Relaxed crystal structures

Ti4AlGeC2 (P-6m2), relaxed in r2SCAN:
{"group": "P-6m2", "cell": {"a": 3.071, "c": 13.297}, "sites": [["Al", "1c", "1/3", "2/3", 0], ["Ge", "1f", "2/3", "1/3", 0.5], ["Ti", "2i", "2/3", "1/3", 0.1701], ["Ti", "2h", "1/3", "2/3", 0.3428], ["C", "2g", 0, 0, 0.2562]]}

Ti4AlGeN2 (P-6m2), relaxed in r2SCAN:
{"group": "P-6m2", "cell": {"a": 2.996, "c": 13.261}, "sites": [["Al", "1c", "1/3", "2/3", 0], ["Ge", "1f", "2/3", "1/3", 0.5], ["Ti", "2i", "2/3", "1/3", 0.1685], ["Ti", "2h", "1/3", "2/3", 0.344], ["N", "2g", 0, 0, 0.2553]]}

Ti2Be2AlGe (P-6m2), relaxed in r2SCAN:
{"group": "P-6m2", "cell": {"a": 3.935, "c": 5.93}, "sites": [["Ti", "2g", 0, 0, 0.2508], ["Al", "1c", "1/3", "2/3", 0], ["Be", "1e", "2/3", "1/3", 0], ["Be", "1d", "1/3", "2/3", 0.5], ["Ge", "1f", "2/3", "1/3", 0.5]]}

Nb4AlGeC2 (P-6m2), relaxed in r2SCAN:
{"group": "P-6m2", "cell": {"a": 3.173, "c": 13.261}, "sites": [["Al", "1c", "1/3", "2/3", 0], ["Ge", "1f", "2/3", "1/3", 0.5], ["Nb", "2i", "2/3", "1/3", 0.1659], ["Nb", "2h", "1/3", "2/3", 0.3486], ["C", "2g", 0, 0, 0.2564]]}

V4AlGeC2 (Pmma), relaxed in r2SCAN:
{"group": "Pmma", "cell": {"a": 12.666, "b": 2.931, "c": 5.055}, "sites": [["Al", "2e", 0.25, 0, 0.6685], ["Ge", "2f", 0.25, 0.5, 0.1638], ["V", "4i", 0.0877, 0, 0.3318], ["V", "4j", 0.0863, 0.5, 0.8348], ["C", "2a", 0, 0, 0], ["C", "2d", 0, 0.5, 0.5]]}

V4AlGeC2 (P-3m1), relaxed in r2SCAN:
{"group": "P-3m1", "cell": {"a": 2.94, "c": 25.188}, "sites": [["C", "1a", 0, 0, 0], ["V", "2d", "1/3", "2/3", 0.0436], ["Al", "2d", "2/3", "1/3", 0.1284], ["V", "2d", "1/3", "2/3", 0.2133], ["C", "2c", 0, 0, 0.2563], ["V", "2d", "2/3", "1/3", 0.3002], ["Ge", "2d", "1/3", "2/3", 0.3784], ["V", "2d", "2/3", "1/3", 0.4566], ["C", "1b", 0, 0, 0.5]]}
